Relaxed structures from a DFT study of the aqueous cleavage of the Si-O bond of Si(OH)2-O in the ring Si(OH)2O(SiH2O)3 (a cluster model of SiO2) by acid hydrolysis with H3O⁺; 3 further explicit waters

They can include metastable forms and fragments. Learned potentials proposed many of the starting structures.

The reactants' complex (17 H, 10 O and 4 Si atoms, charge +1, singlet), relaxed in B3LYP-D4 in a continuum of water:
31
pbc="F F F"
O 2.566 1.363 2.272
Si 1.394 0.729 1.333
O 0.108 1.722 1.444
O 0.995 -0.743 1.897
Si 0.308 -2.21 1.685
O -0.24 -2.322 0.12
Si 0.433 -2.685 -1.356
O 1.562 -1.568 -1.719
Si 2.251 -0.085 -1.634
O 1.868 0.624 -0.213
O -2.447 -0.643 -0.243
O -1.377 0.795 -2.003
O -2.403 0.731 1.871
O -0.491 3.087 -0.78
H 3.385 0.862 2.409
H -0.104 2.293 0.657
H -0.865 -2.333 2.566
H 1.324 -3.254 1.913
H -0.667 -2.641 -2.334
H 1.087 -4.003 -1.276
H 1.742 0.76 -2.73
H 3.714 -0.262 -1.707
H -2.038 -0.023 -0.986
H -1.783 -1.361 -0.102
H -2.472 -0.089 0.646
H -1.969 1.024 -2.736
H -1.073 1.654 -1.62
H -1.487 1.102 1.853
H -2.448 0.174 2.665
H 0.275 3.505 -1.208
H -1.149 3.795 -0.685

The products' complex (17 H, 10 O and 4 Si atoms, charge +1, singlet), relaxed in B3LYP-D4 in a continuum of water:
31
pbc="F F F"
O 0.801 1.961 1.738
Si 0.005 0.776 2.502
O 0.341 0.866 4.097
O 0.387 -0.667 1.872
Si 0.169 -2.118 1.172
O 0.31 -1.944 -0.477
Si 1.56 -2.06 -1.567
O 2.543 -0.769 -1.402
Si 2.758 0.859 -1.365
O 1.401 1.631 -0.843
O -3.283 -0.166 0.477
O -1.633 0.883 2.374
O -1.86 -0.615 -1.511
O -0.873 1.661 -2.311
H 1.007 1.863 0.771
H 1.255 1.026 4.376
H 1.228 -3.035 1.632
H -1.193 -2.612 1.433
H 0.935 -2.07 -2.902
H 2.341 -3.275 -1.276
H 3.808 1.162 -0.377
H 3.106 1.303 -2.731
H -1.082 -1.138 -1.185
H -2.485 -0.43 -0.666
H -2.699 0.179 1.199
H 0.589 1.673 -1.411
H -3.669 -0.989 0.819
H -2.085 1.643 2.772
H -1.501 0.273 -1.844
H -1.44 2.421 -2.093
H -0.738 1.707 -3.273

An intermediate (17 H, 10 O and 4 Si atoms, charge +1, singlet), relaxed in B3LYP-D4 in a continuum of water:
31
pbc="F F F"
O 0.243 1.15 0.636
Si -0.251 0.62 -0.886
O -1.354 1.489 -1.766
O -0.031 -0.979 -1.215
Si 0.679 -2.39 -0.82
O 2.273 -2.154 -0.506
Si 3.631 -1.347 -0.946
O 3.299 -0.316 -2.172
Si 2.239 0.787 -2.782
O 1.141 1.221 -1.669
O -3.168 1.978 1.575
O -1.588 -1.441 2.375
O -1.908 0.029 0.053
O -1.044 1.08 2.816
H 1.112 1.581 0.633
H -0.94 2.072 -2.419
H 0.527 -3.304 -1.97
H 0.078 -2.95 0.407
H 4.636 -2.317 -1.422
H 4.115 -0.593 0.229
H 1.587 0.168 -3.958
H 3.016 1.981 -3.173
H -1.908 1.509 2.517
H -3.158 2.909 1.301
H -4.063 1.814 1.918
H -0.865 -2.089 2.413
H -2.357 -1.879 2.775
H -2.453 0.753 0.443
H -1.795 -0.628 0.782
H -1.247 0.092 2.857
H -0.446 1.156 1.973

An intermediate (17 H, 10 O and 4 Si atoms, charge +1, singlet), relaxed in B3LYP-D4 in a continuum of water:
31
pbc="F F F"
O 0.224 0.221 1.415
Si -1.168 -0.063 0.606
O -2.509 -0.665 1.339
O -1.165 0.179 -1.013
Si -0.156 0.134 -2.3
O 1.396 0.279 -1.793
Si 2.639 -0.294 -0.896
O 2.175 -1.647 -0.092
Si 1.047 -2.419 0.795
O -0.488 -1.855 0.374
O -1.884 1.626 0.839
O -0.516 3.559 -0.047
O 1.425 2.66 1.645
O -1.889 -3.345 -1.118
H 0.569 1.134 1.56
H -2.506 -1.61 1.547
H -0.328 -1.156 -3.002
H -0.461 1.281 -3.174
H 3.742 -0.676 -1.798
H 3.055 0.747 0.062
H 1.267 -2.234 2.234
H 1.036 -3.84 0.403
H -1.069 -2.466 -0.233
H -0.288 3.489 -0.988
H -1.367 2.431 0.435
H -2.183 1.87 1.731
H 0.316 3.367 0.45
H 2.352 2.536 1.387
H 1.454 3.119 2.501
H -1.9 -3.003 -2.028
H -2.819 -3.36 -0.841
